Relaxed structures: Ba4SrTe5

In Ba4SrTe5, every Sr atom was replaced by Mg or Ca. Each began in the structure of Ba4SrTe5, and the atoms and the lattice relaxed within its symmetry.

Ba4SrTe5 (R-3m), relaxed in r2SCAN+D3(BJ):
{"group": "R-3m", "cell": {"a": 4.912, "c": 60.223}, "sites": [["Ba", "6c", 0, 0, 0.2007], ["Ba", "6c", 0, 0, 0.398], ["Sr", "3a", 0, 0, 0], ["Te", "3b", 0, 0, 0.5], ["Te", "6c", 0, 0, 0.0987], ["Te", "6c", 0, 0, 0.3027]]}

Ba4MgTe5 (R-3m), relaxed in PBEsol:
{"group": "R-3m", "cell": {"a": 4.762, "c": 58.401}, "sites": [["Ba", "6c", 0, 0, 0.202], ["Ba", "6c", 0, 0, 0.3939], ["Mg", "3a", 0, 0, 0], ["Te", "3b", 0, 0, 0.5], ["Te", "6c", 0, 0, 0.0959], ["Te", "6c", 0, 0, 0.3082]]}

Ba4MgTe5 (R-3m), relaxed in r2SCAN+D3(BJ):
{"group": "R-3m", "cell": {"a": 4.801, "c": 59.168}, "sites": [["Ba", "6c", 0, 0, 0.202], ["Ba", "6c", 0, 0, 0.3939], ["Mg", "3a", 0, 0, 0], ["Te", "3b", 0, 0, 0.5], ["Te", "6c", 0, 0, 0.0959], ["Te", "6c", 0, 0, 0.3082]]}

Ba4CaTe5 (R-3m), relaxed in r2SCAN+D3(BJ):
{"group": "R-3m", "cell": {"a": 4.863, "c": 59.76}, "sites": [["Ba", "6c", 0, 0, 0.2013], ["Ba", "6c", 0, 0, 0.3962], ["Ca", "3a", 0, 0, 0], ["Te", "3b", 0, 0, 0.5], ["Te", "6c", 0, 0, 0.0975], ["Te", "6c", 0, 0, 0.3051]]}

Ba4CaTe5 (R-3m), held on the lattice of Ba4SrTe5, relaxed in r2SCAN:
{"group": "R-3m", "cell": {"a": 4.943, "c": 60.588}, "sites": [["Ba", "6c", 0, 0, 0.2012], ["Ba", "6c", 0, 0, 0.3964], ["Ca", "3a", 0, 0, 0], ["Te", "3b", 0, 0, 0.5], ["Te", "6c", 0, 0, 0.0976], ["Te", "6c", 0, 0, 0.3049]]}

Ba4CaTe5 (R-3m), held on the lattice of Ba4SrTe5, relaxed in PBEsol:
{"group": "R-3m", "cell": {"a": 4.861, "c": 59.554}, "sites": [["Ba", "6c", 0, 0, 0.2012], ["Ba", "6c", 0, 0, 0.3963], ["Ca", "3a", 0, 0, 0], ["Te", "3b", 0, 0, 0.5], ["Te", "6c", 0, 0, 0.0975], ["Te", "6c", 0, 0, 0.305]]}

Ba4CaTe5 (R-3m), held on the lattice of Ba4SrTe5, relaxed in r2SCAN+D3(BJ):
{"group": "R-3m", "cell": {"a": 4.912, "c": 60.224}, "sites": [["Ba", "6c", 0, 0, 0.2012], ["Ba", "6c", 0, 0, 0.3963], ["Ca", "3a", 0, 0, 0], ["Te", "3b", 0, 0, 0.5], ["Te", "6c", 0, 0, 0.0975], ["Te", "6c", 0, 0, 0.305]]}
